Relaxed crystal structures

TeO3 (Im-3), relaxed in r2SCAN:
{"group": "Im-3", "cell": {"a": 7.275}, "sites": [["Te", "8c", 0.25, 0.25, 0.25], ["O", "24g", 0, 0.3015, 0.1906]]}

TeO3 (P21/m), relaxed in r2SCAN+rVV10:
{"group": "P2_1/m", "cell": {"a": 7.114, "b": 7.222, "c": 9.735, "beta": 91.16}, "sites": [["Te", "2a", 0, 0, 0], ["Te", "4f", 0.2549, 0.0003, 0.3155], ["Te", "4f", 0.7552, 0.0004, 0.3174], ["O", "4f", 0.2012, 0.0548, 0.127], ["O", "4f", 0.8204, 0.9362, 0.135], ["O", "4f", 0.0071, 0.0635, 0.3684], ["O", "4f", 0.5034, 0.9405, 0.2619], ["O", "4f", 0.3192, 0.9378, 0.5012], ["O", "2e", 0.914, 0.25, 0.0101], ["O", "2e", 0.3338, 0.25, 0.3473], ["O", "2e", 0.7093, 0.25, 0.2602], ["O", "2e", 0.8221, 0.25, 0.7193], ["O", "2e", 0.2037, 0.25, 0.6235]]}
